Relaxed structures from a DFT study of SF6 adsorbed on bare Ta(110)

They can include metastable forms and reference structures, such as a clean host or a free molecule. Learned potentials proposed many of the starting structures, and made any amorphous part.

A slab (F6STa64), relaxed in r2SCAN+rVV10 with the first 32 atoms held:
71
Lattice="11.4097 0 0 -3.8032 10.7572 0 0 0 28" pbc="T T F"
Ta 0.951 1.345 5
Ta 3.803 1.345 5
Ta 6.656 1.345 5
Ta 9.508 1.345 5
Ta 0 4.034 5
Ta 2.852 4.034 5
Ta 5.705 4.034 5
Ta 8.557 4.034 5
Ta -0.951 6.723 5
Ta 1.902 6.723 5
Ta 4.754 6.723 5
Ta 7.606 6.723 5
Ta -1.902 9.412 5
Ta 0.951 9.412 5
Ta 3.803 9.412 5
Ta 6.656 9.412 5
Ta 0 0 7.329
Ta 2.852 0 7.329
Ta 5.705 0 7.329
Ta 8.557 0 7.329
Ta -0.951 2.689 7.329
Ta 1.902 2.689 7.329
Ta 4.754 2.689 7.329
Ta 7.606 2.689 7.329
Ta -1.902 5.379 7.329
Ta 0.951 5.379 7.329
Ta 3.803 5.379 7.329
Ta 6.656 5.379 7.329
Ta -2.852 8.068 7.329
Ta 0 8.068 7.329
Ta 2.852 8.068 7.329
Ta 5.705 8.068 7.329
Ta 0.951 1.345 9.65
Ta 3.803 1.344 9.65
Ta 6.656 1.345 9.65
Ta 9.508 1.345 9.649
Ta 0 4.034 9.649
Ta 2.852 4.033 9.65
Ta 5.705 4.034 9.65
Ta 8.557 4.034 9.65
Ta -0.951 6.723 9.649
Ta 7.607 6.724 9.65
Ta -1.901 9.413 9.65
Ta 6.656 9.413 9.65
Ta 1.901 6.724 9.65
Ta 4.754 6.723 9.65
Ta 0.951 9.412 9.651
Ta 3.803 9.413 9.651
Ta 0 0 11.886
Ta 2.852 0.001 11.886
Ta 5.704 0.003 11.886
Ta 8.556 0.001 11.884
Ta -0.951 2.689 11.886
Ta 1.902 2.689 11.886
Ta 4.755 2.688 11.886
Ta 7.607 2.689 11.887
Ta -1.901 5.378 11.887
Ta 0.949 5.379 11.883
Ta 3.806 5.375 11.881
Ta 6.66 5.376 11.884
Ta -2.851 8.068 11.886
Ta -0.003 8.067 11.886
Ta 2.847 8.071 11.885
Ta 5.709 8.067 11.881
F 3.073 7.873 15.304
F 4 5.847 15.415
F 5.291 7.665 15.431
S 4.073 7.155 16.297
F 2.856 6.646 17.152
F 4.145 8.462 17.168
F 5.071 6.438 17.278

A slab (F6STa64), relaxed in r2SCAN+rVV10 with the first 32 atoms held:
71
Lattice="11.4097 0 0 -3.8032 10.7572 0 0 0 28" pbc="T T F"
Ta 0.951 1.345 5
Ta 3.803 1.345 5
Ta 6.656 1.345 5
Ta 9.508 1.345 5
Ta 0 4.034 5
Ta 2.852 4.034 5
Ta 5.705 4.034 5
Ta 8.557 4.034 5
Ta -0.951 6.723 5
Ta 1.902 6.723 5
Ta 4.754 6.723 5
Ta 7.606 6.723 5
Ta -1.902 9.412 5
Ta 0.951 9.412 5
Ta 3.803 9.412 5
Ta 6.656 9.412 5
Ta 0 0 7.329
Ta 2.852 0 7.329
Ta 5.705 0 7.329
Ta 8.557 0 7.329
Ta -0.951 2.689 7.329
Ta 1.902 2.689 7.329
Ta 4.754 2.689 7.329
Ta 7.606 2.689 7.329
Ta -1.902 5.379 7.329
Ta 0.951 5.379 7.329
Ta 3.803 5.379 7.329
Ta 6.656 5.379 7.329
Ta -2.852 8.068 7.329
Ta 0 8.068 7.329
Ta 2.852 8.068 7.329
Ta 5.705 8.068 7.329
Ta 0.951 1.344 9.65
Ta 3.803 1.345 9.65
Ta 0.001 4.034 9.649
Ta 8.558 4.034 9.65
Ta -0.951 6.723 9.649
Ta 1.902 6.723 9.65
Ta 4.754 6.724 9.65
Ta 7.607 6.724 9.649
Ta -1.902 9.412 9.65
Ta 0.95 9.412 9.649
Ta 3.803 9.412 9.65
Ta 6.656 9.413 9.65
Ta 6.657 1.344 9.651
Ta 9.508 1.345 9.65
Ta 2.852 4.034 9.65
Ta 5.704 4.034 9.65
Ta 2.852 0 11.884
Ta -0.949 2.689 11.886
Ta 1.9 2.689 11.886
Ta 4.75 2.689 11.883
Ta 7.614 2.687 11.883
Ta -1.901 5.378 11.885
Ta 0.95 5.379 11.887
Ta 3.801 5.381 11.885
Ta 6.654 5.381 11.879
Ta -2.852 8.068 11.886
Ta -0.001 8.067 11.886
Ta 2.852 8.068 11.887
Ta 5.705 8.068 11.887
Ta -3.803 10.756 11.886
Ta 1.904 10.752 11.881
Ta 4.755 10.755 11.887
F 5.084 2.48 15.198
F 7.246 3.025 15.339
F 5.681 4.587 15.625
S 5.991 3.189 16.286
F 6.299 1.79 16.934
F 4.736 3.351 17.221
F 6.893 3.894 17.363

A slab (F6STa64), relaxed in r2SCAN+rVV10 with the first 32 atoms held:
71
Lattice="11.4097 0 0 -3.8032 10.7572 0 0 0 28" pbc="T T F"
Ta 0.951 1.345 5
Ta 3.803 1.345 5
Ta 6.656 1.345 5
Ta 9.508 1.345 5
Ta 0 4.034 5
Ta 2.852 4.034 5
Ta 5.705 4.034 5
Ta 8.557 4.034 5
Ta -0.951 6.723 5
Ta 1.902 6.723 5
Ta 4.754 6.723 5
Ta 7.606 6.723 5
Ta -1.902 9.412 5
Ta 0.951 9.412 5
Ta 3.803 9.412 5
Ta 6.656 9.412 5
Ta 0 0 7.329
Ta 2.852 0 7.329
Ta 5.705 0 7.329
Ta 8.557 0 7.329
Ta -0.951 2.689 7.329
Ta 1.902 2.689 7.329
Ta 4.754 2.689 7.329
Ta 7.606 2.689 7.329
Ta -1.902 5.379 7.329
Ta 0.951 5.379 7.329
Ta 3.803 5.379 7.329
Ta 6.656 5.379 7.329
Ta -2.852 8.068 7.329
Ta 0 8.068 7.329
Ta 2.852 8.068 7.329
Ta 5.705 8.068 7.329
Ta 0.951 1.344 9.649
Ta 3.803 1.344 9.65
Ta 6.656 1.345 9.65
Ta 9.508 1.344 9.649
Ta 8.557 4.034 9.65
Ta 7.607 6.724 9.649
Ta -1.901 9.412 9.65
Ta 0.951 9.413 9.65
Ta 3.804 9.413 9.649
Ta 6.656 9.413 9.649
Ta 0 4.034 9.65
Ta 2.853 4.034 9.651
Ta 5.705 4.034 9.65
Ta -0.95 6.723 9.651
Ta 1.901 6.723 9.651
Ta 4.755 6.723 9.65
Ta 0 -0.001 11.886
Ta 2.853 -0.001 11.887
Ta 5.705 0.001 11.887
Ta 8.558 0.001 11.886
Ta -0.952 2.689 11.885
Ta 1.903 2.685 11.88
Ta 4.756 2.687 11.885
Ta 7.607 2.689 11.886
Ta -1.903 5.378 11.886
Ta 0.945 5.38 11.884
Ta 3.809 5.378 11.884
Ta 6.658 5.379 11.885
Ta -2.852 8.068 11.886
Ta -0.001 8.07 11.886
Ta 2.851 8.072 11.88
Ta 5.706 8.068 11.884
F 3.554 5.521 15.195
F 1.339 5.209 15.258
F 2.707 3.704 16.169
S 2.493 5.254 16.341
F 2.281 6.806 16.496
F 3.643 5.299 17.412
F 1.438 4.99 17.475

A slab (F6STa64), relaxed in r2SCAN+rVV10 with the first 32 atoms held:
71
Lattice="11.4097 0 0 -3.8032 10.7572 0 0 0 28" pbc="T T F"
Ta 0.951 1.345 5
Ta 3.803 1.345 5
Ta 6.656 1.345 5
Ta 9.508 1.345 5
Ta 0 4.034 5
Ta 2.852 4.034 5
Ta 5.705 4.034 5
Ta 8.557 4.034 5
Ta -0.951 6.723 5
Ta 1.902 6.723 5
Ta 4.754 6.723 5
Ta 7.606 6.723 5
Ta -1.902 9.412 5
Ta 0.951 9.412 5
Ta 3.803 9.412 5
Ta 6.656 9.412 5
Ta 0 0 7.329
Ta 2.852 0 7.329
Ta 5.705 0 7.329
Ta 8.557 0 7.329
Ta -0.951 2.689 7.329
Ta 1.902 2.689 7.329
Ta 4.754 2.689 7.329
Ta 7.606 2.689 7.329
Ta -1.902 5.379 7.329
Ta 0.951 5.379 7.329
Ta 3.803 5.379 7.329
Ta 6.656 5.379 7.329
Ta -2.852 8.068 7.329
Ta 0 8.068 7.329
Ta 2.852 8.068 7.329
Ta 5.705 8.068 7.329
Ta 0.951 1.345 9.65
Ta 3.803 1.345 9.649
Ta 6.656 1.345 9.65
Ta 9.508 1.345 9.65
Ta -0.001 4.034 9.649
Ta 8.557 4.034 9.65
Ta -0.951 6.723 9.65
Ta 7.606 6.724 9.649
Ta 3.803 9.413 9.65
Ta 6.656 9.413 9.649
Ta 2.853 4.034 9.65
Ta 5.705 4.034 9.651
Ta 1.902 6.724 9.65
Ta 4.754 6.723 9.65
Ta -1.902 9.413 9.65
Ta 0.951 9.413 9.65
Ta 0 0.001 11.886
Ta 2.852 0.001 11.887
Ta 5.704 0.002 11.886
Ta 8.557 0.001 11.885
Ta -0.951 2.689 11.886
Ta 1.902 2.689 11.885
Ta 4.754 2.688 11.886
Ta 7.607 2.689 11.886
Ta -1.903 5.379 11.886
Ta 0.948 5.38 11.88
Ta 3.808 5.375 11.884
Ta 6.658 5.379 11.886
Ta -2.853 8.068 11.887
Ta -0.005 8.07 11.884
Ta 2.85 8.072 11.882
Ta 5.708 8.068 11.882
F 3.552 5.669 15.335
F 2.852 7.789 15.297
F 1.377 6.128 15.509
S 2.674 6.571 16.292
F 3.971 7.014 17.062
F 1.798 7.473 17.235
F 2.497 5.357 17.275

A slab (F6STa64), relaxed in r2SCAN+rVV10 with the first 32 atoms held:
71
Lattice="11.4097 0 0 -3.8032 10.7572 0 0 0 28" pbc="T T F"
Ta 0.951 1.345 5
Ta 3.803 1.345 5
Ta 6.656 1.345 5
Ta 9.508 1.345 5
Ta 0 4.034 5
Ta 2.852 4.034 5
Ta 5.705 4.034 5
Ta 8.557 4.034 5
Ta -0.951 6.723 5
Ta 1.902 6.723 5
Ta 4.754 6.723 5
Ta 7.606 6.723 5
Ta -1.902 9.412 5
Ta 0.951 9.412 5
Ta 3.803 9.412 5
Ta 6.656 9.412 5
Ta 0 0 7.329
Ta 2.852 0 7.329
Ta 5.705 0 7.329
Ta 8.557 0 7.329
Ta -0.951 2.689 7.329
Ta 1.902 2.689 7.329
Ta 4.754 2.689 7.329
Ta 7.606 2.689 7.329
Ta -1.902 5.379 7.329
Ta 0.951 5.379 7.329
Ta 3.803 5.379 7.329
Ta 6.656 5.379 7.329
Ta -2.852 8.068 7.329
Ta 0 8.068 7.329
Ta 2.852 8.068 7.329
Ta 5.705 8.068 7.329
Ta 0.98 1.33 9.627
Ta 6.661 1.345 9.647
Ta 3.806 1.351 9.649
Ta 9.556 1.375 9.621
Ta 0.016 4.009 9.627
Ta 2.858 4.033 9.637
Ta 5.71 4.033 9.627
Ta 8.576 4.031 9.621
Ta -0.96 6.708 9.645
Ta 1.873 6.679 9.617
Ta -1.901 9.404 9.64
Ta 3.795 9.421 9.623
Ta 4.726 6.733 9.696
Ta 7.605 6.725 9.671
Ta 0.946 9.416 9.666
Ta 6.649 9.426 9.694
Ta 7.558 2.749 11.826
Ta 8.604 0.208 11.937
Ta 1.939 2.676 11.857
Ta 4.745 2.707 11.868
Ta -1.856 5.289 11.874
Ta 0.929 5.293 11.94
Ta 6.706 5.358 11.914
Ta -2.803 8.03 11.934
Ta 2.688 7.962 11.913
Ta -0.094 8.096 11.875
Ta -3.721 10.695 11.946
Ta -0.939 10.746 11.881
Ta 5.711 0.037 11.974
Ta -0.834 2.698 11.968
Ta 3.875 5.355 11.953
Ta 5.525 8.178 11.999
F 10.114 0.951 13.327
F 5.391 6.338 13.321
F 8.134 6.343 13.262
F 1.251 7.009 13.294
F 7.191 8.954 13.316
S 3.691 9.488 13.41
F 3.749 9.436 15.121

A slab (F6STa64), relaxed in rev-vdW-DF2 with the first 32 atoms held:
71
Lattice="11.4314 0 0 -3.8105 10.7776 0 0 0 28.0532" pbc="T T F"
Ta 0.953 1.348 5.01
Ta 3.81 1.348 5.01
Ta 6.669 1.348 5.01
Ta 9.526 1.348 5.01
Ta 0 4.042 5.01
Ta 2.857 4.042 5.01
Ta 5.716 4.042 5.01
Ta 8.573 4.042 5.01
Ta -0.953 6.736 5.01
Ta 1.906 6.736 5.01
Ta 4.763 6.736 5.01
Ta 7.621 6.736 5.01
Ta -1.906 9.43 5.01
Ta 0.953 9.43 5.01
Ta 3.81 9.43 5.01
Ta 6.669 9.43 5.01
Ta 0 0 7.343
Ta 2.857 0 7.343
Ta 5.716 0 7.343
Ta 8.573 0 7.343
Ta -0.953 2.694 7.343
Ta 1.906 2.694 7.343
Ta 4.763 2.694 7.343
Ta 7.621 2.694 7.343
Ta -1.906 5.389 7.343
Ta 0.953 5.389 7.343
Ta 3.81 5.389 7.343
Ta 6.669 5.389 7.343
Ta -2.857 8.083 7.343
Ta 0 8.083 7.343
Ta 2.857 8.083 7.343
Ta 5.716 8.083 7.343
Ta 0.953 1.347 9.668
Ta 3.81 1.347 9.668
Ta 6.668 1.347 9.668
Ta 9.526 1.347 9.668
Ta 0 4.041 9.668
Ta 2.858 4.041 9.668
Ta 5.715 4.041 9.668
Ta 8.573 4.042 9.668
Ta -0.953 6.736 9.668
Ta 1.905 6.736 9.668
Ta 4.763 6.736 9.668
Ta 7.621 6.736 9.668
Ta -1.905 9.431 9.668
Ta 0.953 9.43 9.669
Ta 3.81 9.431 9.668
Ta 6.669 9.431 9.668
Ta 0 0 11.903
Ta 2.857 0.001 11.903
Ta 5.715 0.002 11.904
Ta 8.573 0.001 11.902
Ta -0.953 2.694 11.903
Ta 1.905 2.694 11.903
Ta 4.763 2.694 11.904
Ta 7.621 2.694 11.903
Ta -1.905 5.388 11.903
Ta 0.951 5.389 11.901
Ta 3.812 5.385 11.899
Ta 6.671 5.387 11.902
Ta -2.858 8.083 11.904
Ta -0.002 8.083 11.904
Ta 2.853 8.086 11.901
Ta 5.719 8.083 11.899
F 2.956 7.882 15.295
F 3.952 5.855 15.458
F 5.208 7.737 15.472
S 3.971 7.197 16.337
F 2.733 6.658 17.186
F 3.988 8.537 17.2
F 4.982 6.514 17.361

A slab (F6STa64), relaxed in vdW-DF2 with the first 32 atoms held:
71
Lattice="11.7143 0 0 -3.9048 11.0444 0 0 0 28.7476" pbc="T T F"
Ta 0.976 1.381 5.134
Ta 3.905 1.381 5.134
Ta 6.834 1.381 5.134
Ta 9.762 1.381 5.134
Ta 0 4.142 5.134
Ta 2.928 4.142 5.134
Ta 5.857 4.142 5.134
Ta 8.786 4.142 5.134
Ta -0.976 6.902 5.134
Ta 1.953 6.902 5.134
Ta 4.881 6.902 5.134
Ta 7.809 6.902 5.134
Ta -1.953 9.663 5.134
Ta 0.976 9.663 5.134
Ta 3.905 9.663 5.134
Ta 6.834 9.663 5.134
Ta 0 0 7.525
Ta 2.928 0 7.525
Ta 5.857 0 7.525
Ta 8.786 0 7.525
Ta -0.976 2.761 7.525
Ta 1.953 2.761 7.525
Ta 4.881 2.761 7.525
Ta 7.809 2.761 7.525
Ta -1.953 5.523 7.525
Ta 0.976 5.523 7.525
Ta 3.905 5.523 7.525
Ta 6.834 5.523 7.525
Ta -2.928 8.283 7.525
Ta 0 8.283 7.525
Ta 2.928 8.283 7.525
Ta 5.857 8.283 7.525
Ta 0.977 1.38 9.893
Ta 3.909 1.373 9.894
Ta 6.841 1.377 9.91
Ta 9.765 1.38 9.888
Ta 0.002 4.139 9.888
Ta 5.838 4.148 9.898
Ta 8.774 4.15 9.904
Ta 2.927 4.15 9.895
Ta -0.971 6.896 9.91
Ta 1.975 6.9 9.921
Ta 7.797 6.918 9.898
Ta 3.915 9.644 9.921
Ta -1.944 9.662 9.895
Ta 0.993 9.652 9.901
Ta 6.824 9.663 9.895
Ta 4.862 6.916 9.987
Ta 8.779 0.008 12.144
Ta 0.966 5.526 12.144
Ta 6.835 5.521 12.114
Ta 2.913 0.011 12.192
Ta 5.828 0.002 12.173
Ta 4.894 2.735 12.165
Ta -0.967 2.755 12.185
Ta 1.976 2.77 12.155
Ta 7.848 2.775 12.195
Ta 9.762 5.481 12.195
Ta -2.9 8.28 12.165
Ta -0.011 8.311 12.173
Ta 7.809 11.019 12.155
Ta 3.845 5.419 12.5
Ta 2.879 8.319 12.473
Ta 5.935 8.374 12.499
F 3.987 5.487 14.508
F 5.918 8.218 14.508
F 2.822 8.359 14.507
S 4.262 7.343 16.061
F 2.986 6.801 16.899
F 4.349 8.729 16.894
F 5.357 6.571 16.977

A slab (F6STa64), relaxed in rev-vdW-DF2 with the first 32 atoms held:
71
Lattice="11.4314 0 0 -3.8105 10.7776 0 0 0 28.0532" pbc="T T F"
Ta 0.953 1.348 5.01
Ta 3.81 1.348 5.01
Ta 6.669 1.348 5.01
Ta 9.526 1.348 5.01
Ta 0 4.042 5.01
Ta 2.857 4.042 5.01
Ta 5.716 4.042 5.01
Ta 8.573 4.042 5.01
Ta -0.953 6.736 5.01
Ta 1.906 6.736 5.01
Ta 4.763 6.736 5.01
Ta 7.621 6.736 5.01
Ta -1.906 9.43 5.01
Ta 0.953 9.43 5.01
Ta 3.81 9.43 5.01
Ta 6.669 9.43 5.01
Ta 0 0 7.343
Ta 2.857 0 7.343
Ta 5.716 0 7.343
Ta 8.573 0 7.343
Ta -0.953 2.694 7.343
Ta 1.906 2.694 7.343
Ta 4.763 2.694 7.343
Ta 7.621 2.694 7.343
Ta -1.906 5.389 7.343
Ta 0.953 5.389 7.343
Ta 3.81 5.389 7.343
Ta 6.669 5.389 7.343
Ta -2.857 8.083 7.343
Ta 0 8.083 7.343
Ta 2.857 8.083 7.343
Ta 5.716 8.083 7.343
Ta 0.979 1.335 9.643
Ta 9.573 1.379 9.641
Ta 0.015 4.021 9.64
Ta 5.717 4.043 9.649
Ta 8.591 4.042 9.644
Ta 1.876 6.691 9.638
Ta 3.803 9.438 9.644
Ta 6.672 1.346 9.671
Ta 3.815 1.353 9.668
Ta 2.859 4.041 9.652
Ta -0.964 6.725 9.662
Ta 4.736 6.749 9.718
Ta 7.616 6.739 9.697
Ta -1.907 9.425 9.657
Ta 0.947 9.436 9.686
Ta 6.662 9.444 9.718
Ta 7.57 2.758 11.85
Ta 1.934 2.685 11.874
Ta 4.756 2.71 11.889
Ta -1.857 5.305 11.89
Ta 6.712 5.372 11.943
Ta 2.705 7.982 11.934
Ta -0.098 8.12 11.894
Ta -0.946 10.769 11.897
Ta 5.711 0.037 11.998
Ta 8.607 0.203 11.958
Ta -0.847 2.714 11.976
Ta 0.934 5.308 11.957
Ta 3.863 5.368 11.962
Ta -2.815 8.053 11.957
Ta 5.536 8.197 12.028
Ta -3.737 10.726 11.967
F 8.161 6.352 13.309
F 1.224 7.036 13.335
F 10.13 0.973 13.365
F 5.379 6.339 13.367
F 7.213 8.989 13.365
S 3.683 9.515 13.461
F 3.76 9.447 15.213

A slab (F6STa64), relaxed in vdW-DF2 with the first 32 atoms held:
71
Lattice="11.7143 0 0 -3.9048 11.0444 0 0 0 28.7476" pbc="T T F"
Ta 0.976 1.381 5.134
Ta 3.905 1.381 5.134
Ta 6.834 1.381 5.134
Ta 9.762 1.381 5.134
Ta 0 4.142 5.134
Ta 2.928 4.142 5.134
Ta 5.857 4.142 5.134
Ta 8.786 4.142 5.134
Ta -0.976 6.902 5.134
Ta 1.953 6.902 5.134
Ta 4.881 6.902 5.134
Ta 7.809 6.902 5.134
Ta -1.953 9.663 5.134
Ta 0.976 9.663 5.134
Ta 3.905 9.663 5.134
Ta 6.834 9.663 5.134
Ta 0 0 7.525
Ta 2.928 0 7.525
Ta 5.857 0 7.525
Ta 8.786 0 7.525
Ta -0.976 2.761 7.525
Ta 1.953 2.761 7.525
Ta 4.881 2.761 7.525
Ta 7.809 2.761 7.525
Ta -1.953 5.523 7.525
Ta 0.976 5.523 7.525
Ta 3.905 5.523 7.525
Ta 6.834 5.523 7.525
Ta -2.928 8.283 7.525
Ta 0 8.283 7.525
Ta 2.928 8.283 7.525
Ta 5.857 8.283 7.525
Ta 0.992 1.375 9.878
Ta 3.915 1.379 9.901
Ta 6.836 1.372 9.895
Ta 9.799 1.387 9.9
Ta 0.019 4.119 9.885
Ta 2.919 4.148 9.915
Ta 5.863 4.134 9.911
Ta 8.809 4.133 9.879
Ta -0.98 6.896 9.904
Ta 1.938 6.878 9.902
Ta 4.866 6.916 9.928
Ta 7.816 6.898 9.937
Ta -1.949 9.666 9.899
Ta 0.966 9.672 9.893
Ta 3.905 9.663 9.913
Ta 6.838 9.667 9.956
Ta 7.792 2.787 12.126
Ta 5.861 0.009 12.23
Ta 4.966 2.677 12.183
Ta 1.937 2.772 12.199
Ta -1.891 5.426 12.169
Ta 0.922 5.496 12.236
Ta 6.926 5.468 12.221
Ta 3.893 5.581 12.225
Ta -2.863 8.261 12.238
Ta 2.845 8.256 12.241
Ta -0.081 8.355 12.165
Ta -3.824 11.018 12.242
Ta -0.945 11.037 12.179
Ta 8.787 0.084 12.262
Ta -0.874 2.757 12.262
Ta 5.667 8.371 12.284
F 3.664 3.749 13.614
F 8.395 6.516 13.613
F 7.402 9.196 13.649
F 10.352 0.978 13.684
F 5.542 6.364 13.667
F 1.194 7.238 13.658
S 3.846 9.685 14.02
